Relaxed structures from a DFT study of flake-C13 adsorbed on Rh(211)

They can include metastable forms and reference structures, such as a clean host or a free molecule. Learned potentials proposed many of the starting structures, and made any amorphous part.

A slab (C13Rh120), relaxed in rev-vdW-DF2 with the first 60 atoms held:
133
Lattice="13.4753 0 0 -2.6951 13.2031 0 0 0 22.5" pbc="T T F"
Rh 6.738 0 6
Rh -0.27 1.32 6
Rh 6.199 2.641 6
Rh -0.808 3.961 6
Rh 5.66 5.281 6
Rh -1.347 6.601 6
Rh 5.121 7.922 6
Rh -1.887 9.242 6
Rh 4.582 10.562 6
Rh -2.426 11.883 6
Rh 2.156 0.44 6.778
Rh 8.624 1.76 6.778
Rh 1.617 3.081 6.778
Rh 8.085 4.401 6.778
Rh 1.078 5.721 6.778
Rh 7.546 7.042 6.778
Rh 0.539 8.362 6.778
Rh 7.007 9.682 6.778
Rh 0 11.002 6.778
Rh 6.468 12.323 6.778
Rh 11.05 0.88 7.556
Rh 4.043 2.2 7.556
Rh 10.511 3.521 7.556
Rh 3.504 4.841 7.556
Rh 9.972 6.161 7.556
Rh 2.965 7.482 7.556
Rh 9.433 8.802 7.556
Rh 2.426 10.122 7.556
Rh 8.894 11.443 7.556
Rh 1.887 12.763 7.556
Rh 0 0 8.334
Rh 6.468 1.32 8.334
Rh -0.539 2.641 8.334
Rh 5.929 3.961 8.334
Rh -1.078 5.281 8.334
Rh 5.39 6.601 8.334
Rh -1.617 7.922 8.334
Rh 4.851 9.242 8.334
Rh -2.156 10.562 8.334
Rh 4.312 11.883 8.334
Rh 8.894 0.44 9.112
Rh 1.887 1.76 9.112
Rh 8.355 3.081 9.112
Rh 1.347 4.401 9.112
Rh 7.816 5.721 9.112
Rh 0.808 7.042 9.112
Rh 7.277 8.362 9.112
Rh 0.27 9.682 9.112
Rh 6.738 11.002 9.112
Rh -0.269 12.323 9.112
Rh 4.312 0.88 9.89
Rh 10.78 2.2 9.89
Rh 3.773 3.521 9.89
Rh 10.241 4.841 9.89
Rh 3.234 6.161 9.89
Rh 9.702 7.482 9.89
Rh 2.695 8.802 9.89
Rh 9.163 10.122 9.89
Rh 2.156 11.443 9.89
Rh 8.624 12.763 9.89
Rh 13.194 1.302 10.646
Rh 12.644 3.949 10.628
Rh 5.657 5.279 10.635
Rh 12.103 6.605 10.627
Rh 5.119 7.931 10.633
Rh 11.571 9.255 10.642
Rh 6.172 2.635 10.664
Rh 4.559 10.559 10.663
Rh 11.042 11.881 10.657
Rh 4.013 13.194 10.661
Rh 8.584 1.75 11.402
Rh 1.59 3.06 11.399
Rh 8.052 4.392 11.414
Rh 1.051 5.717 11.378
Rh 7.543 7.042 11.383
Rh 0.509 8.373 11.4
Rh 6.986 9.68 11.41
Rh 6.438 12.32 11.409
Rh 2.123 0.445 11.457
Rh -0.023 10.983 11.457
Rh 3.525 4.82 12.145
Rh 2.985 7.507 12.148
Rh 11.036 0.885 12.188
Rh 4.004 2.216 12.239
Rh 10.486 3.509 12.187
Rh 9.955 6.162 12.185
Rh 9.435 8.798 12.189
Rh 2.409 10.097 12.239
Rh 8.898 11.445 12.193
Rh 1.876 12.763 12.205
Rh -1.074 5.283 12.891
Rh 6.443 1.308 13.046
Rh 12.916 2.608 12.993
Rh 5.92 3.961 13.049
Rh 5.447 6.633 12.954
Rh 11.833 7.947 12.992
Rh 4.845 9.251 13.041
Rh -2.156 10.58 13.028
Rh 4.298 11.868 13.046
Rh 10.781 13.189 13.03
Rh 8.885 0.463 13.707
Rh 8.309 3.06 13.695
Rh 1.364 4.431 13.656
Rh 7.783 5.728 13.692
Rh 0.838 7.019 13.655
Rh 7.305 8.344 13.706
Rh 6.73 11.002 13.702
Rh -0.279 12.319 13.739
Rh 1.803 1.822 13.976
Rh 0.222 9.591 13.98
Rh 3.472 6.206 14.348
Rh 10.203 4.832 14.44
Rh 9.105 10.125 14.429
Rh 8.558 12.743 14.426
Rh 4.237 0.877 14.45
Rh 2.089 11.416 14.451
Rh 10.774 2.154 14.557
Rh 3.747 3.541 14.595
Rh 9.685 7.521 14.557
Rh 2.681 8.768 14.598
C 12.707 3.024 15.004
C 11.806 7.475 14.999
C 0.643 3.133 15.234
C -0.329 7.927 15.234
C 11.775 3.963 15.461
C 11.314 6.246 15.453
C 1.097 4.408 15.84
C 0.586 6.928 15.839
C 2.525 4.723 15.873
C 2.025 7.196 15.869
C 12.229 5.245 15.973
C 0.134 5.525 16.063
C 2.824 6.071 16.149

A slab (C13Rh120), relaxed in rev-vdW-DF2 with the first 60 atoms held:
133
Lattice="13.4753 0 0 -2.6951 13.2031 0 0 0 22.5" pbc="T T F"
Rh 6.738 0 6
Rh -0.27 1.32 6
Rh 6.199 2.641 6
Rh -0.808 3.961 6
Rh 5.66 5.281 6
Rh -1.347 6.601 6
Rh 5.121 7.922 6
Rh -1.887 9.242 6
Rh 4.582 10.562 6
Rh -2.426 11.883 6
Rh 2.156 0.44 6.778
Rh 8.624 1.76 6.778
Rh 1.617 3.081 6.778
Rh 8.085 4.401 6.778
Rh 1.078 5.721 6.778
Rh 7.546 7.042 6.778
Rh 0.539 8.362 6.778
Rh 7.007 9.682 6.778
Rh 0 11.002 6.778
Rh 6.468 12.323 6.778
Rh 11.05 0.88 7.556
Rh 4.043 2.2 7.556
Rh 10.511 3.521 7.556
Rh 3.504 4.841 7.556
Rh 9.972 6.161 7.556
Rh 2.965 7.482 7.556
Rh 9.433 8.802 7.556
Rh 2.426 10.122 7.556
Rh 8.894 11.443 7.556
Rh 1.887 12.763 7.556
Rh 0 0 8.334
Rh 6.468 1.32 8.334
Rh -0.539 2.641 8.334
Rh 5.929 3.961 8.334
Rh -1.078 5.281 8.334
Rh 5.39 6.601 8.334
Rh -1.617 7.922 8.334
Rh 4.851 9.242 8.334
Rh -2.156 10.562 8.334
Rh 4.312 11.883 8.334
Rh 8.894 0.44 9.112
Rh 1.887 1.76 9.112
Rh 8.355 3.081 9.112
Rh 1.347 4.401 9.112
Rh 7.816 5.721 9.112
Rh 0.808 7.042 9.112
Rh 7.277 8.362 9.112
Rh 0.27 9.682 9.112
Rh 6.738 11.002 9.112
Rh -0.269 12.323 9.112
Rh 4.312 0.88 9.89
Rh 10.78 2.2 9.89
Rh 3.773 3.521 9.89
Rh 10.241 4.841 9.89
Rh 3.234 6.161 9.89
Rh 9.702 7.482 9.89
Rh 2.695 8.802 9.89
Rh 9.163 10.122 9.89
Rh 2.156 11.443 9.89
Rh 8.624 12.763 9.89
Rh 13.187 1.338 10.632
Rh 5.103 7.916 10.647
Rh 4.578 10.562 10.644
Rh 11.028 11.884 10.614
Rh 6.722 0.01 10.65
Rh 6.177 2.638 10.662
Rh 12.651 3.968 10.663
Rh 5.634 5.271 10.651
Rh 12.111 6.595 10.672
Rh 11.563 9.214 10.661
Rh 2.14 0.459 11.382
Rh 8.608 1.761 11.399
Rh 1.583 3.078 11.432
Rh 8.053 4.392 11.405
Rh 7.508 7.028 11.399
Rh 0.508 8.336 11.416
Rh 6.991 9.68 11.402
Rh -0.035 10.996 11.365
Rh 6.45 12.331 11.385
Rh 1.044 5.731 11.452
Rh 11.051 0.87 12.209
Rh 4.03 2.173 12.214
Rh 10.512 3.522 12.204
Rh 3.494 4.828 12.189
Rh 9.963 6.168 12.195
Rh 2.948 7.48 12.194
Rh 9.405 8.782 12.195
Rh 2.432 10.105 12.151
Rh 8.883 11.477 12.193
Rh 1.9 12.767 12.177
Rh -0.006 0.035 12.887
Rh 11.286 10.576 12.904
Rh 12.923 2.668 13.025
Rh 5.898 3.944 13.04
Rh -1.068 5.299 13.047
Rh 5.372 6.592 13.023
Rh 4.881 9.275 12.996
Rh 4.326 11.93 12.991
Rh 6.446 1.328 13.053
Rh 11.83 7.882 13.241
Rh 0.231 9.704 13.63
Rh -0.286 12.305 13.62
Rh 8.905 0.439 13.694
Rh 8.334 3.063 13.7
Rh 1.339 4.402 13.732
Rh 7.767 5.708 13.697
Rh 7.204 8.332 13.687
Rh 6.689 11.057 13.679
Rh 1.772 1.703 13.905
Rh 0.85 7.15 13.991
Rh 10.744 2.173 14.444
Rh 3.7 3.475 14.433
Rh 10.163 4.804 14.428
Rh 3.227 6.097 14.437
Rh 8.948 10.199 14.425
Rh 2.265 11.413 14.417
Rh 2.98 8.742 14.538
Rh 4.155 0.803 14.579
Rh 9.548 7.385 14.561
Rh 9.118 12.869 14.69
C 11.637 8.612 15.091
C 1.395 0.139 15.263
C 0.591 8.739 15.457
C 10.353 8.989 15.507
C -2.501 12.582 15.539
C -0.729 9.29 15.718
C 0.007 12.893 15.657
C 1.69 9.59 15.798
C 10.165 10.303 15.915
C 1.491 10.936 16.132
C -2.273 11.248 16.081
C -0.946 10.671 16.231
C 0.197 11.546 16.224

A slab (C13Rh120), relaxed in rev-vdW-DF2 with the first 60 atoms held:
133
Lattice="13.4753 0 0 -2.6951 13.2031 0 0 0 22.5" pbc="T T F"
Rh 6.738 0 6
Rh -0.27 1.32 6
Rh 6.199 2.641 6
Rh -0.808 3.961 6
Rh 5.66 5.281 6
Rh -1.347 6.601 6
Rh 5.121 7.922 6
Rh -1.887 9.242 6
Rh 4.582 10.562 6
Rh -2.426 11.883 6
Rh 2.156 0.44 6.778
Rh 8.624 1.76 6.778
Rh 1.617 3.081 6.778
Rh 8.085 4.401 6.778
Rh 1.078 5.721 6.778
Rh 7.546 7.042 6.778
Rh 0.539 8.362 6.778
Rh 7.007 9.682 6.778
Rh 0 11.002 6.778
Rh 6.468 12.323 6.778
Rh 11.05 0.88 7.556
Rh 4.043 2.2 7.556
Rh 10.511 3.521 7.556
Rh 3.504 4.841 7.556
Rh 9.972 6.161 7.556
Rh 2.965 7.482 7.556
Rh 9.433 8.802 7.556
Rh 2.426 10.122 7.556
Rh 8.894 11.443 7.556
Rh 1.887 12.763 7.556
Rh 0 0 8.334
Rh 6.468 1.32 8.334
Rh -0.539 2.641 8.334
Rh 5.929 3.961 8.334
Rh -1.078 5.281 8.334
Rh 5.39 6.601 8.334
Rh -1.617 7.922 8.334
Rh 4.851 9.242 8.334
Rh -2.156 10.562 8.334
Rh 4.312 11.883 8.334
Rh 8.894 0.44 9.112
Rh 1.887 1.76 9.112
Rh 8.355 3.081 9.112
Rh 1.347 4.401 9.112
Rh 7.816 5.721 9.112
Rh 0.808 7.042 9.112
Rh 7.277 8.362 9.112
Rh 0.27 9.682 9.112
Rh 6.738 11.002 9.112
Rh -0.269 12.323 9.112
Rh 4.312 0.88 9.89
Rh 10.78 2.2 9.89
Rh 3.773 3.521 9.89
Rh 10.241 4.841 9.89
Rh 3.234 6.161 9.89
Rh 9.702 7.482 9.89
Rh 2.695 8.802 9.89
Rh 9.163 10.122 9.89
Rh 2.156 11.443 9.89
Rh 8.624 12.763 9.89
Rh 13.19 1.312 10.641
Rh 12.643 3.966 10.638
Rh 5.654 5.279 10.643
Rh 12.108 6.596 10.638
Rh 5.119 7.933 10.634
Rh 6.17 2.639 10.666
Rh 11.576 9.24 10.653
Rh 4.563 10.556 10.658
Rh 11.029 11.88 10.653
Rh 4.009 13.195 10.662
Rh 2.111 0.452 11.443
Rh 8.578 1.746 11.396
Rh 1.591 3.069 11.404
Rh 8.065 4.395 11.405
Rh 1.069 5.71 11.387
Rh 7.552 7.041 11.385
Rh 0.522 8.369 11.383
Rh 6.995 9.671 11.402
Rh -0.041 10.997 11.422
Rh 6.428 12.311 11.401
Rh 11.023 0.867 12.175
Rh 3.994 2.228 12.235
Rh 10.477 3.498 12.154
Rh 3.542 4.858 12.204
Rh 9.959 6.16 12.183
Rh 3.007 7.497 12.165
Rh 9.459 8.783 12.21
Rh 2.407 10.12 12.204
Rh 8.878 11.431 12.184
Rh 1.854 12.775 12.187
Rh 5.462 6.65 12.946
Rh 6.425 1.317 13.048
Rh 12.891 2.632 12.958
Rh 5.944 3.986 13.023
Rh -1.047 5.282 13.03
Rh -1.598 7.897 13.009
Rh 4.837 9.25 13.044
Rh 11.29 10.583 13.013
Rh 4.277 11.857 13.036
Rh 10.751 13.186 13.02
Rh 0.925 7.059 13.631
Rh 8.85 0.419 13.691
Rh 8.296 3.018 13.699
Rh 1.403 4.408 13.679
Rh 7.796 5.784 13.713
Rh 7.331 8.355 13.716
Rh 6.715 10.987 13.7
Rh -0.325 12.346 13.726
Rh 0.152 9.713 13.844
Rh 1.684 1.777 13.98
Rh 4.201 0.856 14.427
Rh 10.769 2.151 14.45
Rh 10.041 4.749 14.407
Rh 9.118 10.124 14.436
Rh 2.065 11.467 14.428
Rh 8.543 12.726 14.42
Rh 3.54 6.358 14.473
Rh 9.904 7.449 14.542
Rh 3.783 3.435 14.595
Rh 2.557 8.902 14.579
C 12.42 3.286 14.949
C 11.895 4.637 15.045
C -1.338 7.176 15.104
C 0.344 3.066 15.174
C -0.275 8.171 15.154
C -0.855 5.796 15.486
C 1.044 7.91 15.621
C 2.47 3.988 15.937
C 1.043 4.151 15.86
C 0.472 5.52 16.035
C 3.283 5.063 16.154
C 1.399 6.627 16.212
C 2.79 6.327 16.299
